Relaxed point defects in La2Zr2O7 (Fd-3m)

Each is one defect in a periodic cell, named by the atoms that it adds and removes. Nearby atoms may have rearranged, and its site needn't be the most stable one. Unless it was free, the lattice is the bulk crystal's, which may come from another functional.

One O vacancy (La16O55Zr16, charge +2), loosely relaxed in r2SCAN:
87
Lattice="0 10.8138 0 -10.8138 0 0 0 0 10.8138" pbc="T T T"
La -10.806 0.01 0.007
Zr -2.682 2.696 0.006
Zr -8.103 8.133 0.016
La -2.647 8.074 0
O -1.359 4.069 0.884
O -6.78 9.604 0.917
O -9.469 4.537 1.319
O -7.195 6.756 1.348
O -4.05 6.757 1.349
O -0.908 6.758 1.35
O -4.072 9.973 1.334
O -9.403 1.348 1.353
O -1.773 1.351 1.35
O -4.076 3.537 1.363
O -9.467 8.976 1.382
O -6.784 3.903 1.778
O -1.356 9.447 1.821
Zr -2.682 0.004 2.695
La -10.808 2.694 2.694
Zr -8.1 5.38 2.684
La -2.644 5.447 2.704
La -5.404 8.111 2.716
Zr -0.014 8.08 2.708
La -8.279 10.71 2.802
Zr -5.309 2.863 2.859
O -4.08 1.362 3.52
O -9.449 6.735 3.554
O -6.783 1.783 3.904
O -8.985 4.031 4.031
O -1.339 4.045 4.046
O -6.743 6.233 4.04
O -3.57 9.472 4.043
O -1.36 0.879 4.069
O -4.457 4.097 4.097
O -1.356 7.202 4.052
O -9.953 9.439 4.077
O -6.772 9.437 4.075
O -9.469 1.319 4.535
O -4.073 6.782 4.531
Zr -8.101 2.685 5.379
La -2.644 2.704 5.443
La -10.811 5.401 5.398
Zr -5.413 5.448 5.449
La -8.117 8.101 5.415
Zr -2.705 8.107 5.41
La -5.404 10.801 5.394
Zr -0.015 10.807 5.436
O -6.743 4.039 6.24
O -1.357 9.466 6.32
O -4.049 1.349 6.75
O -9.45 3.561 6.735
O -4.073 8.981 6.733
O -7.195 1.35 6.757
O -0.908 1.351 6.759
O -4.072 4.531 6.78
O -9.468 6.759 6.754
O -6.346 6.758 6.756
O -1.826 6.757 6.758
O -9.451 9.953 6.779
O -1.355 4.052 7.198
O -6.745 9.474 7.279
Zr -8.101 0.016 8.134
La -2.649 0 8.073
La -5.397 2.709 8.116
Zr -0.013 2.709 8.08
La -8.119 5.417 8.099
Zr -2.704 5.409 8.106
Zr -5.414 8.066 8.066
La -0.001 8.114 8.114
O -9.468 1.381 8.974
O -4.074 6.733 8.978
O -1.356 1.824 9.448
O -9.951 4.079 9.438
O -6.772 4.075 9.437
O -4.459 9.417 9.417
O -3.57 4.044 9.473
O -1.355 6.316 9.464
O -6.746 7.281 9.473
O -8.987 9.484 9.485
O -1.338 9.472 9.471
O -6.781 0.916 9.608
O -9.452 6.779 9.948
O -4.073 1.335 9.976
La -8.284 2.801 10.715
Zr -5.304 10.654 10.654
La -5.399 5.4 10.798
Zr -0.015 5.436 10.808

One O vacancy (La16O55Zr16, charge +1, atomic moments summing to 0.4 μB), loosely relaxed in r2SCAN:
87
Lattice="0 10.8138 0 -10.8138 0 0 0 0 10.8138" pbc="T T T"
Zr -2.703 2.7 0.001
Zr -8.102 8.128 0.007
La -2.681 8.096 0.009
O -1.342 4.052 0.874
O -6.777 9.573 0.908
O -9.431 1.35 1.348
O -1.809 1.35 1.35
O -9.462 4.535 1.326
O -7.202 6.758 1.349
O -4.055 6.758 1.349
O -0.903 6.757 1.35
O -4.043 9.9 1.339
O -4.043 3.614 1.361
O -9.462 8.978 1.372
O -6.777 3.943 1.789
O -1.343 9.463 1.834
Zr -2.703 0.002 2.7
La -0.002 2.703 2.701
Zr -8.1 5.387 2.691
La -2.682 5.418 2.693
La -5.397 8.115 2.706
Zr -0.011 8.089 2.707
Zr -5.347 2.767 2.765
La -8.241 10.732 2.781
O -4.044 1.362 3.613
O -9.453 6.737 3.561
O -6.778 1.792 3.94
O -8.985 4.035 4.033
O -1.349 4.048 4.049
O -6.752 6.256 4.047
O -1.342 0.87 4.053
O -4.499 4.059 4.06
O -1.35 7.212 4.057
O -9.934 9.441 4.073
O -6.767 9.444 4.071
O -3.585 9.466 4.05
O -9.462 1.327 4.531
O -4.062 6.765 4.522
Zr -8.1 2.692 5.385
La -2.682 2.692 5.418
La -10.812 5.397 5.396
Zr -5.407 5.422 5.423
La -8.105 8.098 5.417
Zr -2.706 8.107 5.407
La -5.396 10.808 5.4
Zr -0.01 10.806 5.425
O -6.753 4.047 6.26
O -1.349 9.456 6.305
O -9.452 3.565 6.736
O -4.061 8.988 6.75
O -7.202 1.349 6.755
O -0.902 1.35 6.757
O -4.056 1.351 6.757
O -4.062 4.524 6.764
O -9.471 6.758 6.754
O -6.307 6.758 6.757
O -1.826 6.756 6.756
O -9.452 9.947 6.776
O -1.35 4.058 7.211
O -6.752 9.467 7.262
Zr -8.101 0.008 8.127
La -2.682 0.007 8.096
La -5.398 2.707 8.116
Zr -0.01 2.707 8.087
La -8.109 5.418 8.099
Zr -2.705 5.407 8.106
Zr -5.406 8.092 8.093
La 0 8.118 8.116
O -9.462 1.373 8.975
O -4.061 6.75 8.987
O -9.935 4.073 9.441
O -6.768 4.073 9.445
O -1.342 1.833 9.463
O -3.585 4.05 9.465
O -1.349 6.302 9.456
O -6.752 7.261 9.467
O -8.987 9.481 9.48
O -4.496 9.455 9.456
O -1.349 9.467 9.468
O -6.778 0.909 9.573
O -4.042 1.339 9.896
O -9.454 6.777 9.943
La -8.238 2.781 10.733
Zr -5.345 10.748 10.746
La -0.001 -0.001 10.811
La -5.397 5.401 10.806
Zr -0.011 5.426 10.807

One La vacancy (La15O56Zr16, charge -3), loosely relaxed in r2SCAN:
87
Lattice="0 10.8138 0 -10.8138 0 0 0 0 10.8138" pbc="T T T"
La -2.596 8.216 0.091
O -1.349 4.06 0.885
O -6.755 9.464 0.885
O -6.241 1.348 1.342
O -9.466 4.572 1.343
O -7.142 6.724 1.349
O -4.031 6.783 1.339
O -0.881 6.759 1.347
O -4.055 9.932 1.347
O -9.402 1.413 1.412
O -4.089 3.67 1.35
O -2.077 1.471 1.467
O -9.342 8.733 1.468
O -6.769 4.044 1.87
O -1.467 9.347 2.076
La -0.091 2.6 2.599
La -8.216 10.722 2.598
Zr -2.73 0.002 2.729
Zr -5.423 2.698 2.697
Zr -8.115 5.391 2.697
La -2.708 5.411 2.706
Zr -10.812 8.083 2.729
La -5.403 8.104 2.707
O -4.088 1.353 3.674
O -9.46 6.726 3.674
O -6.77 1.865 4.041
O -8.949 4.043 4.04
O -1.345 4.034 4.027
O -6.78 9.469 4.028
O -1.35 0.887 4.057
O -4.513 4.06 4.058
O -6.752 6.3 4.057
O -1.352 7.143 4.085
O -9.927 9.464 4.055
O -3.668 9.462 4.086
O -4.058 6.754 4.512
O -9.466 1.346 4.568
Zr -10.812 0.001 5.404
La -5.404 0 5.406
Zr -8.113 2.699 5.386
La -2.706 2.71 5.404
La -10.812 5.407 5.404
Zr -5.405 5.408 5.404
La -8.102 8.104 5.406
Zr -2.696 8.117 5.422
O -1.344 9.47 6.241
O -6.751 4.06 6.297
O -7.141 1.354 6.722
O -9.458 3.672 6.723
O -4.032 1.35 6.78
O -0.882 1.352 6.754
O -4.058 4.516 6.751
O -9.467 6.782 6.78
O -6.298 6.754 6.752
O -1.86 6.773 6.769
O -4.041 8.949 6.767
O -9.461 9.93 6.752
O -1.349 4.091 7.135
O -6.723 9.463 7.134
Zr -8.08 0 8.08
Zr -10.811 2.733 8.08
La -5.407 2.711 8.104
La -8.104 5.409 8.101
Zr -2.695 5.425 8.112
Zr -5.388 8.117 8.111
La -2.597 0.102 8.213
La -10.719 8.215 8.209
O -9.343 1.469 8.734
O -4.041 6.772 8.939
O -1.467 2.083 9.342
O -8.732 9.346 9.342
O -1.41 9.405 9.396
O -6.755 0.884 9.46
O -6.782 4.033 9.468
O -9.928 4.057 9.461
O -3.667 4.092 9.46
O -1.344 6.245 9.466
O -6.722 7.145 9.459
O -4.57 9.468 9.467
O -4.055 1.352 9.926
O -9.461 6.757 9.923
La -8.214 2.596 10.718
Zr -5.405 0.001 10.811
Zr -2.73 2.734 10.813
Zr -10.812 5.409 10.811
La -5.406 5.406 10.811
Zr -8.081 8.083 10.811

One Zr vacancy (La16O56Zr15, charge -4), loosely relaxed in r2SCAN:
87
Lattice="0 10.8138 0 -10.8138 0 0 0 0 10.8138" pbc="T T T"
Zr -5.406 0 0
La 0.001 0 0.001
La -8.09 2.723 0.023
Zr -2.705 2.706 -0.001
Zr -10.812 5.407 0
La -5.406 5.407 0.001
Zr -8.107 8.108 0.001
O -1.33 4.033 0.876
O -6.778 9.482 0.876
O -9.46 1.351 1.35
O -4.09 3.56 1.283
O -7.251 6.723 1.285
O -4.056 6.759 1.293
O -0.872 6.78 1.331
O -4.032 9.939 1.33
O -6.28 1.362 1.363
O -1.795 1.357 1.356
O -9.45 4.533 1.362
O -9.455 9.018 1.358
O -1.356 9.456 1.795
O -6.728 4.085 1.882
La -8.09 0.024 2.724
Zr -2.704 -0.001 2.705
La -10.789 2.722 2.721
Zr 0.001 8.108 2.705
Zr -5.348 2.767 2.767
La -2.776 5.408 2.774
Zr -8.046 5.463 2.767
La -5.406 8.038 2.777
O -4.092 1.282 3.556
O -9.529 6.722 3.558
O -4.21 3.94 3.938
O -6.872 6.601 3.939
O -1.33 0.873 4.034
O -9.94 9.482 4.034
O -6.727 1.881 4.086
O -8.934 4.086 4.086
O -1.294 4.055 4.056
O -1.282 7.254 4.092
O -6.755 9.521 4.056
O -3.558 9.53 4.092
O -3.937 6.876 4.213
O -9.451 1.361 4.526
Zr -10.813 0 5.407
La -2.776 2.775 5.408
La -0.001 5.405 5.405
La -8.033 8.04 5.405
Zr -2.764 8.047 5.352
La -5.406 10.812 5.407
Zr -8.047 2.766 5.462
O -1.36 9.451 6.288
O -6.875 3.938 6.6
O -7.253 1.284 6.722
O -9.53 3.56 6.721
O -1.877 6.727 6.728
O -4.085 8.931 6.728
O -4.057 1.294 6.756
O -0.872 1.331 6.78
O -9.519 6.758 6.757
O -9.482 9.94 6.781
O -3.938 4.212 6.875
O -6.603 6.874 6.877
O -1.281 4.093 7.257
O -6.72 9.532 7.259
La -5.406 2.777 8.038
La -8.034 5.402 8.042
Zr -2.766 5.351 8.047
Zr -5.464 8.045 8.047
Zr -8.108 0.001 8.109
Zr -10.812 2.705 8.109
La -0.026 8.094 8.094
La -2.723 10.789 8.09
O -4.084 6.729 8.932
O -9.456 1.357 9.02
O -6.78 0.874 9.484
O -1.357 1.796 9.455
O -9.939 4.033 9.482
O -6.754 4.055 9.523
O -3.56 4.092 9.53
O -1.361 6.281 9.452
O -6.721 7.253 9.531
O -9.017 9.457 9.458
O -4.532 9.451 9.451
O -1.353 9.463 9.466
O -4.033 1.332 9.937
O -9.481 6.78 9.937
La -2.722 8.089 10.79

One Zr vacancy (La16O56Zr15, charge -3, atomic moments summing to 0.9 μB), loosely relaxed in r2SCAN:
87
Lattice="0 10.8138 0 -10.8138 0 0 0 0 10.8138" pbc="T T T"
Zr -5.405 0 -0.001
La 0 0.002 0.001
La -8.097 2.717 0.017
Zr -2.702 2.702 -0.001
Zr -10.812 5.407 0
Zr -8.11 8.111 0
O -1.33 4.033 0.873
O -6.779 9.484 0.874
O -4.082 3.565 1.295
O -7.247 6.732 1.296
O -4.052 6.756 1.292
O -0.872 6.781 1.329
O -4.031 9.94 1.329
O -9.46 1.35 1.35
O -6.273 1.365 1.365
O -1.796 1.357 1.357
O -9.447 4.541 1.365
O -9.455 9.019 1.358
O -1.355 9.457 1.794
O -6.724 4.089 1.888
La -8.097 0.018 2.718
Zr -2.701 -0.001 2.702
La -10.796 2.714 2.713
Zr 0.001 8.112 2.702
Zr -5.36 2.754 2.754
La -2.752 5.404 2.765
Zr -8.06 5.452 2.754
La -5.405 8.057 2.76
O -4.084 1.293 3.559
O -9.519 6.73 3.559
O -4.213 3.948 3.946
O -6.865 6.602 3.948
O -1.33 0.872 4.035
O -9.941 9.484 4.034
O -6.723 1.888 4.09
O -1.287 4.049 4.054
O -8.925 4.088 4.089
O -1.293 7.252 4.085
O -6.763 9.52 4.057
O -3.561 9.52 4.085
O -3.945 6.867 4.211
O -9.447 1.365 4.532
Zr -10.812 0.001 5.408
La -2.755 2.764 5.406
La -0.002 5.403 5.402
La -8.058 8.054 5.412
Zr -2.751 8.061 5.362
La -5.41 10.81 5.404
Zr -8.058 2.754 5.455
O -1.364 9.449 6.282
O -6.866 3.946 6.603
O -7.249 1.293 6.729
O -9.52 3.563 6.729
O -1.884 6.725 6.725
O -4.088 8.925 6.724
O -4.052 1.289 6.752
O -0.872 1.331 6.78
O -9.529 6.758 6.76
O -9.482 9.942 6.781
O -3.946 4.212 6.866
O -6.601 6.865 6.866
O -1.29 4.086 7.256
O -6.728 9.52 7.257
Zr -8.11 0.001 8.112
Zr -10.812 2.702 8.112
La -5.404 2.758 8.052
La -8.053 5.406 8.053
Zr -2.754 5.361 8.059
Zr -5.452 8.058 8.059
La -0.017 8.103 8.102
La -2.715 10.799 8.1
O -4.088 6.725 8.927
O -9.455 1.357 9.021
O -1.364 6.274 9.449
O -4.54 9.447 9.448
O -6.781 0.873 9.485
O -1.357 1.796 9.455
O -9.939 4.033 9.484
O -6.759 4.052 9.521
O -3.564 4.083 9.52
O -6.731 7.249 9.519
O -9.017 9.458 9.459
O -1.352 9.465 9.466
O -4.032 1.33 9.939
O -9.483 6.781 9.939
La -5.409 5.404 10.811
La -2.714 8.098 10.797

One interstitial La atom (La17O56Zr16, charge +3), loosely relaxed in r2SCAN:
89
Lattice="0 10.8138 0 -10.8138 0 0 0 0 10.8138" pbc="T T T"
Zr -2.74 2.751 0.037
Zr -8.062 8.072 0.037
La -8.077 2.736 0.087
O -1.385 4.159 0.809
O -6.654 9.428 0.812
O -6.352 1.274 1.334
O -9.537 4.463 1.333
O -0.688 6.821 1.286
O -3.953 6.86 1.262
O -3.992 10.124 1.288
O -9.455 1.358 1.371
O -1.801 1.442 1.383
O -9.372 9.012 1.382
O -4.158 3.614 1.453
O -7.198 6.656 1.453
O -1.31 9.503 1.743
O -6.927 3.885 2.118
La -2.232 5.59 2.521
La -5.222 8.58 2.523
La -5.337 5.475 2.641
Zr -2.588 0.046 2.696
Zr -10.768 8.225 2.697
Zr -5.457 2.4 2.754
La -0.021 2.628 2.766
Zr -8.413 5.356 2.754
La -8.185 10.791 2.766
O -4.038 1.273 3.646
O -9.541 6.775 3.645
O -1.403 4.08 4.028
O -1.385 7.304 3.951
O -6.734 9.41 4.029
O -3.508 9.428 3.951
O -1.324 0.907 4.066
O -6.802 1.656 4.099
O -9.154 4.01 4.097
O -9.906 9.489 4.067
O -4.813 3.883 4.228
O -6.929 5.996 4.228
O -4.158 6.656 4.514
O -9.475 1.337 4.554
Zr -8.137 2.676 5.428
La -2.79 2.735 5.373
La -8.079 8.021 5.374
Zr -2.739 8.075 5.362
Zr -0.015 10.799 5.449
La -0.022 5.341 5.481
La -5.473 10.79 5.481
Zr -5.46 5.351 5.714
O -1.38 9.434 6.244
O -6.805 4.007 6.45
O -1.803 6.724 6.668
O -4.088 9.013 6.67
O -7.268 1.337 6.769
O -0.9 1.319 6.788
O -4.077 1.358 6.751
O -9.476 3.544 6.769
O -4.041 4.457 6.84
O -9.456 6.735 6.753
O -6.352 6.772 6.84
O -9.494 9.913 6.787
O -1.325 4.042 7.198
O -6.772 9.487 7.199
La -2.66 0.054 8.055
La -5.472 2.627 8.132
Zr -0.017 2.658 8.123
La -8.186 5.339 8.131
Zr -2.592 5.411 8.064
La -10.759 8.153 8.054
Zr -5.402 8.221 8.064
Zr -8.155 10.797 8.123
O -3.992 6.821 8.81
O -9.495 1.318 9.007
O -6.773 0.907 9.434
O -9.906 4.04 9.433
O -1.31 6.357 9.419
O -4.457 9.503 9.421
O -1.29 9.524 9.394
O -1.383 1.868 9.489
O -6.732 4.081 9.511
O -3.511 4.16 9.498
O -6.652 7.303 9.5
O -8.944 9.431 9.49
O -4.089 1.442 9.912
O -9.371 6.724 9.91
La -5.224 5.588 10.349
Zr -5.403 0.046 10.7
Zr -10.767 5.41 10.698
La -2.608 8.206 10.715
La -10.759 0.056 10.768

One interstitial La atom (La17O56Zr16, charge +2, atomic moments summing to 0.7 μB), loosely relaxed in r2SCAN:
89
Lattice="0 10.8138 0 -10.8138 0 0 0 0 10.8138" pbc="T T T"
Zr -2.733 2.748 0.036
Zr -8.064 8.079 0.038
La -8.073 2.741 0.092
O -1.362 4.143 0.8
O -6.67 9.449 0.804
O -3.956 6.852 1.242
O -6.334 1.283 1.325
O -9.535 4.481 1.325
O -0.712 6.832 1.274
O -3.98 10.097 1.276
O -9.456 1.357 1.371
O -1.797 1.431 1.378
O -4.102 3.6 1.437
O -7.215 6.704 1.441
O -9.382 9.015 1.378
O -1.307 9.507 1.759
O -7.006 3.814 2.115
La -2.277 5.557 2.514
La -5.256 8.53 2.519
La -5.384 5.419 2.627
Zr -2.609 0.045 2.698
Zr -5.455 2.445 2.749
Zr -8.377 5.358 2.748
Zr -10.77 8.208 2.698
La -0.021 2.637 2.767
La -8.173 10.793 2.766
O -4.032 1.285 3.648
O -9.533 6.779 3.648
O -1.389 7.294 3.95
O -1.404 4.065 4.039
O -6.751 9.409 4.042
O -3.518 9.426 3.951
O -1.323 0.903 4.061
O -6.799 1.654 4.102
O -9.158 4.014 4.102
O -9.91 9.49 4.061
O -4.795 3.873 4.288
O -6.94 6.015 4.281
O -4.155 6.66 4.534
O -9.473 1.339 4.552
Zr -2.75 8.064 5.348
Zr -8.132 2.679 5.42
La -2.799 2.742 5.373
La -8.073 8.012 5.374
Zr -0.018 10.795 5.44
La -0.02 5.346 5.46
La -5.467 10.795 5.456
Zr -5.447 5.365 5.722
O -1.38 9.433 6.241
O -6.804 4.01 6.457
O -1.797 6.726 6.666
O -4.086 9.018 6.667
O -7.269 1.341 6.769
O -0.897 1.316 6.787
O -4.081 1.352 6.756
O -9.471 3.543 6.768
O -9.462 6.731 6.756
O -9.497 9.917 6.787
O -4.04 4.458 6.864
O -6.352 6.773 6.863
O -1.32 4.044 7.196
O -6.769 9.493 7.195
La -2.661 0.046 8.058
La -5.481 2.625 8.132
Zr -0.013 2.659 8.119
La -8.188 5.332 8.13
Zr -2.581 5.415 8.064
La -10.766 8.151 8.056
Zr -5.398 8.233 8.065
Zr -8.152 10.799 8.12
O -3.986 6.827 8.799
O -9.489 1.324 9.006
O -6.768 0.902 9.431
O -9.91 4.045 9.43
O -1.303 6.36 9.414
O -4.456 9.51 9.416
O -1.284 9.527 9.392
O -1.37 1.854 9.481
O -6.728 4.087 9.521
O -3.495 4.166 9.502
O -6.644 7.318 9.504
O -8.956 9.442 9.483
O -4.083 1.442 9.899
O -9.37 6.729 9.899
La -5.205 5.606 10.337
Zr -5.396 0.05 10.713
Zr -10.763 5.418 10.708
La -2.59 8.227 10.747
La -10.761 0.052 10.767

One interstitial Zr atom (La16O56Zr17, charge +4), loosely relaxed in r2SCAN:
89
Lattice="0 10.8138 0 -10.8138 0 0 0 0 10.8138" pbc="T T T"
Zr -0.006 5.402 0.032
O -6.76 9.455 0.839
O -1.506 3.916 1.129
O -6.405 1.33 1.312
O -2.122 1.318 1.305
O -9.488 1.355 1.332
O -4.103 3.284 1.291
O -4.05 6.731 1.332
O -7.209 6.79 1.324
O -9.427 9.015 1.323
O -4.074 9.816 1.313
O -9.48 4.571 1.412
O -0.832 6.75 1.409
O -6.786 4.091 1.744
O -1.309 9.444 1.746
La -5.471 8.09 2.636
La -8.126 10.753 2.636
Zr -5.679 2.674 2.655
Zr -2.695 2.734 2.702
Zr -8.072 5.5 2.688
Zr -10.719 8.155 2.688
Zr -2.729 10.552 2.655
La -10.398 2.844 2.821
La -2.55 5.835 2.826
O -4.095 1.312 3.253
O -9.422 6.8 3.617
O -1.495 1.124 3.911
O -4.27 3.903 3.89
O -1.429 3.978 3.967
O -6.663 6.259 4
O -6.765 9.454 4.026
O -9.949 9.557 4.002
O -6.789 1.768 4.071
O -8.868 4.114 4.096
O -1.291 7.366 4.095
O -3.636 9.438 4.073
O -9.483 1.432 4.558
O -3.974 6.739 4.558
Zr -0.025 0.062 5.369
Zr -5.348 5.39 5.375
La -10.765 5.451 5.45
La -8.089 8.134 5.403
La -5.413 10.805 5.384
Zr -8.072 2.707 5.481
Zr -2.701 8.151 5.482
La -2.559 2.838 5.818
O -6.666 4.018 6.253
O -1.385 9.551 6.26
O -4.054 1.349 6.713
O -0.834 1.425 6.733
O -3.977 4.568 6.725
O -6.227 6.717 6.707
O -9.454 6.765 6.741
O -9.499 9.986 6.705
O -7.21 1.343 6.771
O -9.422 3.644 6.781
O -1.764 6.798 6.777
O -4.063 9.014 6.773
O -6.788 9.432 7.169
O -1.288 4.116 7.334
La -5.465 2.645 8.077
Zr -10.72 2.707 8.132
La -8.074 5.437 8.109
Zr -2.699 5.5 8.129
La -10.786 8.148 8.102
Zr -5.438 8.105 8.083
Zr -8.116 10.781 8.081
La -2.758 10.753 8.082
O -9.425 1.346 8.987
O -4.062 6.792 8.986
O -6.76 0.85 9.437
O -1.313 1.772 9.422
O -6.762 4.048 9.433
O -3.634 4.091 9.42
O -6.787 7.2 9.412
O -9.023 9.435 9.416
O -4.555 9.458 9.438
O -1.355 9.455 9.433
O -9.96 4.016 9.54
O -1.392 6.258 9.54
O -4.071 1.332 9.81
O -9.495 6.722 9.968
Zr -2.727 2.677 10.538
La -8.13 2.656 10.726
La -2.751 8.093 10.722
La -5.41 5.394 10.793
Zr -8.114 8.104 10.764
Zr -5.419 10.8 10.781
La -0.004 10.808 10.788

One interstitial Zr atom (La16O56Zr17, charge +3, atomic moments summing to 0.8 μB), loosely relaxed in r2SCAN:
89
Lattice="0 10.8138 0 -10.8138 0 0 0 0 10.8138" pbc="T T T"
Zr -0.023 5.384 0.041
O -6.758 9.451 0.84
O -1.469 3.962 1.069
O -9.475 1.341 1.315
O -6.391 1.329 1.316
O -2.082 1.301 1.309
O -4.127 3.327 1.255
O -4.051 6.738 1.334
O -7.216 6.781 1.327
O -9.424 9.022 1.325
O -4.073 9.823 1.315
O -9.467 4.559 1.394
O -0.826 6.754 1.409
O -1.313 9.43 1.742
O -6.783 4.083 1.761
La -5.482 8.092 2.631
La -8.121 10.77 2.643
Zr -5.627 2.677 2.656
Zr -2.689 2.766 2.707
Zr -8.081 5.478 2.69
Zr -10.71 8.157 2.688
Zr -2.72 10.558 2.665
La -10.487 2.82 2.793
La -2.545 5.857 2.839
O -4.084 1.291 3.296
O -9.419 6.8 3.61
O -1.458 1.048 3.944
O -4.315 3.956 3.929
O -1.41 4.047 3.99
O -6.674 6.262 4.002
O -9.938 9.55 4.007
O -6.766 9.455 4.027
O -6.773 1.778 4.07
O -8.902 4.111 4.096
O -1.294 7.386 4.093
O -3.638 9.426 4.072
O -9.472 1.42 4.547
O -3.979 6.751 4.563
Zr -0.034 0.068 5.357
La -10.752 5.42 5.445
Zr -5.347 5.379 5.364
La -8.09 8.137 5.408
La -5.406 10.804 5.375
Zr -8.078 2.706 5.463
Zr -2.7 8.155 5.491
La -2.584 2.826 5.74
O -6.677 4.021 6.25
O -1.382 9.547 6.27
O -4.067 1.341 6.723
O -0.841 1.42 6.735
O -3.993 4.56 6.737
O -6.234 6.723 6.71
O -9.495 9.98 6.708
O -7.215 1.347 6.767
O -9.42 3.634 6.782
O -9.447 6.765 6.751
O -1.772 6.797 6.779
O -4.063 9.021 6.776
O -6.787 9.432 7.176
O -1.287 4.115 7.306
Zr -10.733 2.706 8.126
La -5.462 2.653 8.077
La -8.076 5.435 8.121
Zr -2.697 5.485 8.122
La -10.79 8.142 8.105
Zr -5.439 8.099 8.081
Zr -8.123 10.784 8.076
La -2.748 10.764 8.085
O -9.43 1.347 8.984
O -4.062 6.784 8.983
O -6.762 0.851 9.438
O -1.315 1.776 9.427
O -6.757 4.05 9.441
O -3.621 4.083 9.415
O -6.787 7.202 9.415
O -9.019 9.432 9.415
O -4.554 9.453 9.441
O -1.357 9.455 9.434
O -9.958 4.022 9.527
O -1.388 6.266 9.53
O -4.07 1.329 9.814
O -9.493 6.725 9.965
Zr -2.727 2.677 10.569
La -8.127 2.662 10.738
La -2.757 8.095 10.716
La -5.395 5.375 10.806
Zr -8.119 8.097 10.766
Zr -5.42 10.8 10.783
La -0.013 10.809 10.796

O in place of one La atom (La15O57Zr16, charge +1), loosely relaxed in r2SCAN:
88
Lattice="0 10.8138 0 -10.8138 0 0 0 0 10.8138" pbc="T T T"
Zr -5.443 0.006 0.023
Zr -2.774 2.744 0.022
Zr -10.805 5.371 0.021
Zr -8.073 8.039 0.025
La -7.974 2.842 0.142
La -2.561 8.249 0.128
O -9.777 1.017 0.692
O -1.366 4.055 0.907
O -6.76 9.448 0.912
O -0.829 6.752 1.349
O -4.063 9.98 1.349
O -6.376 1.36 1.389
O -4.119 3.656 1.366
O -9.455 4.43 1.388
O -7.163 6.694 1.361
O -4.001 6.811 1.352
O -2.043 1.481 1.484
O -9.336 8.777 1.484
O -6.789 4.023 1.904
O -1.463 9.351 2.1
La -0.164 2.609 2.61
La -8.198 10.658 2.621
Zr -2.734 -0.001 2.742
Zr -5.405 2.695 2.748
Zr -8.119 5.406 2.746
La -2.712 5.418 2.71
La -5.394 8.097 2.711
Zr -0.003 8.08 2.745
O -4.082 1.353 3.673
O -9.458 6.732 3.667
O -1.317 3.978 3.986
O -6.829 9.495 3.99
O -1.369 0.926 4.079
O -6.735 1.829 4.098
O -4.502 4.047 4.079
O -8.983 4.081 4.098
O -6.765 6.31 4.075
O -1.345 7.117 4.086
O -9.881 9.443 4.08
O -3.695 9.467 4.083
O -9.47 1.346 4.332
O -4.06 6.75 4.498
Zr -10.798 0.014 5.373
La -5.386 0.007 5.37
Zr -8.132 2.685 5.372
La -2.75 2.703 5.378
La -10.801 5.419 5.365
Zr -5.403 5.412 5.418
La -8.11 8.061 5.377
Zr -2.701 8.112 5.406
O -1.328 9.484 6.163
O -6.768 4.045 6.267
O -7.281 1.355 6.786
O -4.059 1.353 6.767
O -0.801 1.352 6.787
O -9.461 3.538 6.781
O -4.065 4.532 6.778
O -9.461 6.751 6.762
O -6.282 6.75 6.778
O -1.858 6.791 6.783
O -4.028 8.956 6.775
O -9.459 10.002 6.785
O -1.371 4.109 7.13
O -6.708 9.444 7.136
Zr -0.143 2.845 8.042
Zr -7.972 10.674 8.036
La -5.413 2.721 8.093
La -8.099 5.4 8.098
Zr -2.721 5.47 8.131
Zr -5.339 8.094 8.129
La -2.642 0.064 8.199
La -10.769 8.161 8.182
O -3.998 6.816 9.016
O -9.527 1.286 9.292
O -1.447 9.365 9.341
O -1.511 2.058 9.35
O -8.778 9.319 9.367
O -6.859 0.923 9.5
O -9.884 3.965 9.492
O -6.758 4.056 9.507
O -3.66 4.118 9.473
O -1.294 6.189 9.457
O -6.702 7.166 9.47
O -4.625 9.521 9.455
O -4.135 1.393 9.949
O -9.422 6.683 9.947
O -10.178 0.584 10.275
La -5.331 5.482 10.789
